Relaxed structures: Hf3Bi on amorphous HfO2

The learned potential PET-MAD made the oxide and the electrode by melting and quenching. DFT then relaxed the atoms toward forces of 0.1 eV/Å.

A periodic stack of oxide and electrode (Bi12Hf77O84), relaxed in r2SCAN:
173
Lattice="10.5 0 0 0 10.5 0 0 0 25.5276" pbc="T T T"
O 6.885 1.069 0.014
Hf 2.817 2.191 0.188
O 8.617 3.818 0.524
O 4.363 6.458 0.485
Hf 6.619 3.229 0.595
O 1.782 5.923 0.593
O 1.342 8.621 0.626
Hf 5.218 0.158 0.834
O 4.098 8.933 0.944
O 9.791 5.943 1.209
O 9.469 8.687 1.239
Hf 0.405 10.409 1.256
O 4.837 2.131 1.35
Hf 5.942 7.366 1.392
O 6.764 9.271 1.435
Hf 10.492 4.04 1.64
O 2.378 0.706 1.788
Hf 3.419 5.126 1.828
O 2.207 3.427 1.908
O 5.553 4.54 2.068
Hf 0.454 7.315 2.131
O 8.792 0.322 2.223
O 0.052 1.991 2.208
O 7.42 6.58 2.371
O 7.246 2.646 2.538
O 2.486 7.248 2.763
O 4.904 0.106 2.894
Hf 8.286 9.025 3.009
Hf 3.267 9.27 3.039
O 0.993 9.356 3.121
O 5.044 7.778 3.196
O 0.749 5.306 3.26
Hf 1.94 1.928 3.436
Hf 5.52 2.016 3.468
Hf 7.07 4.875 3.516
Hf 8.898 1.755 3.641
O 8.989 4.031 3.648
O 9.631 7.733 3.711
O 3.648 5.104 3.753
O 3.681 2.652 4.027
O 2.664 0.316 4.363
O 7.021 1.18 4.58
O 0.384 2.518 4.612
O 9.228 10.362 4.574
O 5.89 3.694 4.714
O 7.13 8.753 4.651
Hf 2.595 6.511 4.775
O 6.939 6.185 5.032
O 3.391 8.494 5.013
Hf 0.138 4.487 5.066
Hf 0.196 9.013 5.22
Hf 5.404 7.783 5.314
O 0.846 7.148 5.496
Hf 4.078 3.967 5.629
O 2.046 4.61 5.654
O 4.268 6.164 5.904
Hf 7.459 10.278 6.004
O 5.344 9.807 6.248
Hf 3.374 0.033 6.273
Hf 8.26 6.914 6.407
O 3.84 2.006 6.488
O 9.443 5.27 6.501
O 1.362 10.009 6.516
O 9.051 8.822 6.589
O 6.531 7.783 7.18
Bi 9.195 1.901 7.341
Hf 1.099 0.287 8.426
Bi 5.647 4.278 8.398
Hf 5.648 9.771 8.521
Hf 8.91 4.827 8.563
Hf 3.859 1.754 8.653
Hf 8.739 9.553 8.87
Bi 1.523 3.653 8.963
Hf 6.718 6.892 9.054
Bi 0.744 7.761 9.117
Hf 6.916 1.661 9.387
Hf 9.48 2.062 10.356
Hf 3.232 9.515 10.352
Hf 7.481 4.33 11.041
Hf 3.961 4.21 11.111
Hf 8.934 7.152 11.139
Hf 2.061 1.681 11.159
Hf 7.181 9.703 11.39
Hf 4.812 1.253 11.545
Hf 0.146 4.42 11.489
Hf 10.399 9.795 11.482
Bi 5.691 6.891 11.81
Bi 1.824 7.301 12.093
Hf 7.411 2.039 12.769
Bi 0.096 1.857 13.253
Hf 2.378 10.118 13.466
Hf 5.886 4.485 13.815
Bi 8.917 5.411 13.788
Hf 3.416 2.634 13.909
Hf 1.618 5.111 14.073
Bi 5.342 10.141 14.056
Hf 3.964 7.017 14.327
Hf 10.321 8.049 14.343
Hf 8.396 10.296 14.434
Hf 7.003 7.567 14.53
Hf 8.971 2.951 15.4
Hf 6.03 2.223 15.661
Hf 0.458 0.361 15.894
Hf 4.044 4.512 16.07
Bi 2.427 8.591 16.342
Bi 1.272 3.272 16.458
Hf 3.391 0.989 16.648
Hf 7.256 5.186 16.65
Hf 10.438 6.03 16.748
Hf 8.539 8.373 16.832
Hf 5.75 9.533 16.996
Bi 8.266 0.922 17.445
O 0.986 6.419 18.382
O 3.163 1.155 18.651
O 6.938 5.004 18.722
O 7.556 8.274 18.706
O 5.482 10.05 19.053
Hf 1.484 2.301 19.197
Hf 8.11 6.532 19.564
O 10.182 2.246 19.869
O 2.09 4.109 19.861
Hf 4.435 0.897 20.238
O 4.64 2.991 20.17
Hf 7.186 9.633 20.17
Hf 1.426 6.172 20.258
Hf 6.095 4.39 20.516
O 9.758 5.707 20.451
O 3.299 6.754 20.683
O 9.066 10.388 20.679
O 6.594 6.258 20.923
O 2.394 1.69 21.005
O 6.685 1.022 21.076
Hf 8.724 1.86 21.148
O 8.375 8.055 21.166
O 7.806 3.722 21.263
O 0.803 7.82 21.333
O 3.425 9.849 21.296
O 5.883 8.767 21.501
Hf 3.041 3.503 21.578
Hf 10.047 9.144 21.933
Hf 4.003 8.009 21.983
O 1.356 4.897 22.139
O 4.715 4.54 22.198
Hf 9.531 4.868 22.22
O 4.506 1.414 22.338
O 9.998 2.977 22.487
O 0.648 0.27 22.636
Hf 7.14 7.754 22.871
Hf 2.784 0.44 22.985
O 8.368 1.261 23.141
O 8.011 5.88 23.163
Hf 6.285 1.215 23.374
O 5.311 7.045 23.373
O 2.339 2.754 23.476
O 8.982 8.758 23.591
O 3.031 8.947 23.634
O 2.99 6.253 23.771
Hf 10.42 1.657 23.969
O 6.479 9.697 23.951
Hf 4.927 5.16 24.102
O 10.233 5.46 24.094
O 5.978 3.082 24.163
Hf 1.635 4.8 24.204
O 4.104 0.828 24.757
O 1.532 0.76 24.962
Hf 8.474 5.8 25.219
O 7.41 7.565 25.202
O 9.602 0.456 25.318
O 3.556 4.104 25.304
Hf 2.878 7.739 25.269
Hf 8.081 9.635 25.289
O 0.725 3.236 25.358
O 6.525 5.193 25.372

A periodic stack of oxide and electrode (Bi12Hf77O84), relaxed in r2SCAN:
173
Lattice="10.5 0 0 0 10.5 0 0 0 25.2124" pbc="T T T"
O 0.775 9.5 0.119
O 5.154 3.809 0.236
O 9.543 7.618 0.328
O 3.123 7.79 0.329
O 7.53 9.45 0.435
O 9.398 0.807 0.513
O 2.861 4.63 0.65
Hf 4.484 5.85 0.628
Hf 1.031 0.965 0.652
Hf 0.701 4.353 0.665
Hf 7.546 7.514 0.819
O 6.627 5.643 0.993
Hf 1.094 7.68 1.042
Hf 3.656 2.726 1.131
Hf 7.836 3.925 1.242
O 5.099 0.837 1.324
O 5.501 7.685 1.635
Hf 4.127 9.333 1.579
O 1.706 2.873 1.867
O 2.436 10.46 1.877
O 9.738 3.462 1.975
O 7.26 2.126 2.085
O 0.836 5.93 2.389
O 0.405 0.936 2.605
Hf 8.913 1.024 2.61
O 10.495 8.451 2.621
O 2.596 8.121 2.711
O 4.29 5.666 2.841
O 8.093 7.24 2.829
O 4.277 2.571 3.035
O 7.435 10.262 3.06
O 7.496 4.629 3.169
Hf 5.812 1.094 3.346
Hf 6.196 6.276 3.381
Hf 1.218 9.742 3.527
O 4.566 9.957 3.47
Hf 0.563 3.272 3.708
Hf 2.536 6.416 3.884
Hf 9.861 6.727 3.871
O 2.296 4.406 4.23
O 9.134 2.311 4.254
O 9.674 10.222 4.371
O 9.883 4.794 4.49
O 6.131 7.946 4.503
Hf 4.319 3.747 4.677
O 6.071 2.529 4.821
O 1.042 7.512 4.768
Hf 7.784 9.162 4.783
O 1.042 1.76 4.997
O 5.825 5.092 5.007
Hf 7.742 3.839 5.143
O 2.461 9.841 5.207
O 6.249 10.481 5.235
O 3.655 7.148 5.411
Hf 4.557 9.106 5.413
O 8.982 7.65 5.478
Hf 9.707 1.086 6.003
O 3.505 2.706 6.057
Hf 2.425 1.129 6.449
O 8.043 2.193 6.479
O 8.37 10.122 6.628
O 8.02 4.976 6.722
O 4.389 0.291 6.78
Hf 1.725 8.412 6.807
Hf 6.443 0.99 7.049
O 0.594 1.415 7.48
Hf 3.762 6.502 7.543
Hf 9.355 8.268 7.482
Bi 0.881 5.68 7.802
Bi 6.404 8.125 7.826
Bi 5.02 3.825 8.54
Hf 3.849 9.686 8.527
Hf 8.097 5.236 8.632
Hf 0.926 10.496 8.912
Bi 8.359 2.355 9.573
Hf 2.144 7.627 9.878
Hf 5.317 6.653 10.085
Hf 6.458 10.452 10.124
Hf 8.134 7.779 10.424
Bi 1.001 2.704 10.846
Hf 3.144 4.932 10.91
Hf 3.68 1.123 11.072
Bi 10.273 6.016 11.217
Hf 5.936 3.45 11.411
Hf 9.297 0.205 11.489
Hf 4.675 8.781 12.011
Bi 1.59 9.537 12.07
Hf 8.889 3.322 12.573
Hf 5.926 0.862 12.905
Hf 5.515 5.887 13.062
Bi 7.697 8.808 13.257
Hf 3.804 3.291 13.363
Hf 0.697 1.527 13.61
Hf 1.127 4.695 13.591
Hf 2.714 7.088 13.55
Hf 8.936 6.173 13.991
Hf 3.331 0.147 14.252
Hf 8.532 0.975 14.571
Hf 6.516 3.381 14.561
Hf 0.18 9.034 14.711
Hf 5.269 8.298 14.928
Hf 9.6 3.566 15.462
Hf 3.722 5.464 15.822
Bi 2.185 2.85 15.89
Bi 5.788 0.513 16.087
Hf 0.533 6.355 16.173
Bi 6.91 5.979 16.254
Bi 2.735 8.393 16.4
Hf 0.138 0.776 16.593
Hf 8.455 9.201 16.788
Hf 5.171 3.166 17.409
Hf 8.008 1.675 17.615
O 3.866 4.979 18.072
O 1.412 0.366 18.181
Hf 1.766 4.735 18.348
O 0.385 6.341 18.271
O 9.046 8.359 18.633
Hf 0.67 9.009 18.708
O 4.03 2.077 18.801
O 1.226 2.953 19.23
O 6.155 3.842 19.345
Hf 5.289 5.909 19.254
O 4.843 7.847 19.268
Hf 2.371 1.321 19.653
O 7.942 1.615 19.669
Hf 8.304 10.02 19.84
O 9.528 4.57 19.893
Hf 9.375 6.709 19.911
Hf 5.789 1.758 19.973
O 7.21 6.069 20.077
O 6.164 10.236 20.059
O 2.426 9.628 20.163
O 2.002 5.041 20.411
O 10.307 10.185 20.374
O 0.464 7.763 20.47
Hf 4.485 9.247 20.535
Hf 7.711 4.125 20.875
O 4.087 0.944 21.047
O 4.553 5.763 21.036
O 8.057 8.321 21.022
Hf 0.485 3.688 21.087
O 1.681 2.007 21.57
O 6.45 2.655 21.674
O 8.939 6.017 21.875
Hf 0.974 9.253 21.862
O 9.227 3.048 22.032
Hf 6.945 7.039 22.074
Hf 2.905 5.504 22.169
O 5.274 8.369 22.17
O 2.441 7.486 22.351
O 6.762 4.982 22.539
O 0.861 4.935 22.662
O 3.752 3.611 22.826
Hf 3.209 1.512 22.874
O 2.741 9.966 22.91
O 10.265 8.194 23.097
O 10.465 0.319 23.205
Hf 5.729 3.492 23.416
O 7.926 0.288 23.516
O 5.142 1.491 23.617
Hf 3.786 8.294 23.644
Hf 9.229 1.926 23.681
Hf 9.819 6.263 23.69
O 4.412 6.265 23.86
O 7.703 7.295 23.914
Hf 9.354 9.482 24.436
O 7.439 2.678 24.61
O 0.352 2.709 24.695
O 4.95 9.523 24.797
Hf 6.37 0.504 24.871
O 2.764 1.596 24.896
O 1.008 6.161 24.899
O 9.185 4.896 25.123

A periodic stack of oxide and electrode (Bi12Hf77O84), relaxed in r2SCAN:
173
Lattice="10.5 0 0 0 10.5 0 0 0 26.0531" pbc="T T T"
Hf 5.837 1.925 0.129
Hf 8.486 4.891 0.125
Hf 3.517 9.471 0.096
Hf 8.867 9.178 0.226
Hf 5.891 7.016 0.342
O 2.153 0.429 0.866
O 4.724 3.364 0.924
O 4.88 0.353 0.969
O 1.719 5.591 1.097
O 10.028 7.78 1.126
O 2.159 8.196 1.067
O 7.076 8.759 1.073
O 4.284 5.796 1.282
O 7.311 1.804 1.378
O 7.011 5.551 1.465
O 4.574 8.282 1.607
O 0.076 2.276 1.945
O 9.47 4.839 1.884
O 9.37 10.1 1.999
O 2.609 2.853 2.357
Hf 0.95 4.148 2.42
Hf 3.054 6.987 2.422
Hf 5.954 9.698 2.63
Hf 8.778 1.5 2.764
Hf 4.389 3.962 2.778
Hf 2.617 0.883 2.946
Hf 10.307 8.545 3.01
Hf 7.888 5.275 3.303
O 2.793 5.081 3.375
O 1.2 7.135 3.405
O 1.238 9.998 3.443
O 4.143 10.261 3.626
O 8.241 3.316 3.701
O 8.806 7.092 3.661
O 7.364 0.28 3.756
O 4.907 2.459 3.932
O 5.748 5.213 3.864
O 5.924 8.395 4.022
O 0.448 4.436 4.361
O 3.501 7.131 4.622
O 9.671 1.364 4.65
O 1.965 1.661 4.734
O 9.684 9.14 4.906
Hf 1.638 5.992 5.057
Hf 4.41 8.906 5.356
Hf 0.808 0.082 5.489
O 8.324 5.257 5.452
Hf 9.14 3.293 5.647
Hf 5.649 2.058 5.728
Hf 4.896 5.619 5.69
Hf 8.938 7.217 5.704
Hf 8.149 10.461 5.76
O 2.528 9.581 5.99
O 7.65 1.973 6.123
O 2.981 4.862 6.127
O 6.015 10.34 6.138
O 0.276 6.832 6.165
Hf 2.329 2.829 6.357
O 5.567 3.914 6.365
O 3.94 1.565 6.602
O 5.393 7.322 6.581
O 0.355 3.013 6.697
O 7.864 8.577 6.679
O 9.862 0.254 6.978
Hf 3.077 0.096 7.804
Hf 6.05 8.931 7.857
Hf 0.303 1.496 8.32
Bi 8.534 3.686 9.164
Bi 7.64 0.487 9.413
Bi 3.251 2.785 9.472
Bi 1.036 6.503 9.463
Hf 3.581 8.339 9.639
Bi 7.549 7.334 10.142
Hf 10.277 9.158 10.125
Hf 0.747 3.846 10.733
Hf 4.835 0.202 10.794
Hf 1.918 0.422 10.834
Hf 9.649 1.437 11.331
Bi 4.974 5.261 11.548
Hf 6.611 2.592 11.555
Hf 2.234 7.971 11.879
Hf 9.86 6.946 12.293
Hf 7.838 9.598 12.277
Hf 5.163 8.201 12.518
Hf 3.778 2.676 12.705
Bi 8.916 3.811 12.925
Hf 0.177 9.819 13.06
Bi 1.795 5.136 13.193
Hf 7.196 6.205 13.338
Hf 5.741 0.711 13.758
Hf 0.907 2.235 13.924
Hf 3.127 10.055 13.921
Hf 8.546 1.062 14.564
Hf 4.447 5.926 14.584
Hf 6.266 3.414 14.705
Hf 1.636 7.651 14.807
Hf 8.875 8.303 14.864
Hf 9.861 5.501 15.173
Hf 5.762 8.67 15.515
Hf 3.576 1.933 15.793
Hf 1.967 4.413 16.028
Hf 0.903 0.094 16.169
Bi 7.153 5.96 16.514
Bi 9.843 2.942 16.694
Hf 6.025 1.01 17.058
Hf 3.48 9.592 17.08
Hf 0.42 7.786 17.307
Bi 8.552 9.844 17.32
Bi 3.353 6.708 17.379
Hf 4.731 4.107 17.475
Hf 3.407 1.595 18.824
O 5.558 1.37 19.054
Hf 9.764 1.395 19.181
O 1.401 1.21 19.345
O 3.89 3.532 19.34
O 0.277 7.982 19.288
O 3.564 9.885 19.483
Hf 6.997 6.17 19.571
Hf 1.482 9.659 19.705
O 8.016 1.055 20.22
O 8.976 5.805 20.216
O 7.251 8.306 20.17
O 7.025 4.076 20.311
O 5.143 6.913 20.279
Hf 5.299 8.931 20.294
Hf 3.847 5.269 20.354
O 1.96 5.705 20.546
O 9.969 2.812 20.639
O 10.242 10.435 20.69
Hf 6.329 2.043 20.795
Hf 0.319 6.753 20.887
O 1.66 8.319 21.434
Hf 8.363 9.694 21.429
Hf 8.716 4.23 21.54
O 6.311 10.367 21.602
O 4.561 1.882 21.797
O 9.479 8.04 21.914
O 2.144 0.474 21.96
Hf 0.317 1.527 22.136
O 4.671 4.751 22.079
O 4.43 8.801 22.224
O 7.187 2.856 22.604
O 1.756 3.176 22.633
O 10.245 5.579 22.55
O 9.054 0.627 22.832
O 7.576 5.507 22.883
Hf 2.612 9.247 22.872
O 9.681 3.118 23.084
Hf 3.253 1.948 23.213
O 7.497 8.722 23.345
Hf 5.944 4.401 23.49
Hf 8.825 7.053 23.574
Hf 5.794 9.731 23.588
O 1.055 1.186 24.112
Hf 0.657 4.235 24.083
O 3.826 0.14 24.201
Hf 8.441 1.947 24.282
O 4.462 3.106 24.452
O 6.64 0.829 24.591
O 2.105 5.708 24.571
O 9.993 8.305 24.743
O 2.219 8.531 24.687
O 5.142 5.644 24.942
O 9.996 5.737 25.068
O 5.129 8.516 25.107
O 7.187 3.51 25.212
O 7.689 6.735 25.379
O 9.786 3.2 25.498
O 1.901 3.259 25.54
O 9.366 0.588 25.629
Hf 3.474 4.658 25.732
Hf 0.994 7.174 25.729
Hf 0.702 1.592 26.036
